Relaxed crystal structures

Ca3SnSe4 (Pmmm), relaxed in r2SCAN+rVV10:
{"group": "Pmmm", "cell": {"a": 4.198, "b": 5.937, "c": 8.434}, "sites": [["Sn", "1a", 0, 0, 0], ["Ca", "1c", 0, 0, 0.5], ["Ca", "2t", 0.5, 0.5, 0.251], ["Se", "1e", 0, 0.5, 0], ["Se", "1g", 0, 0.5, 0.5], ["Se", "2s", 0.5, 0, 0.2552]]}
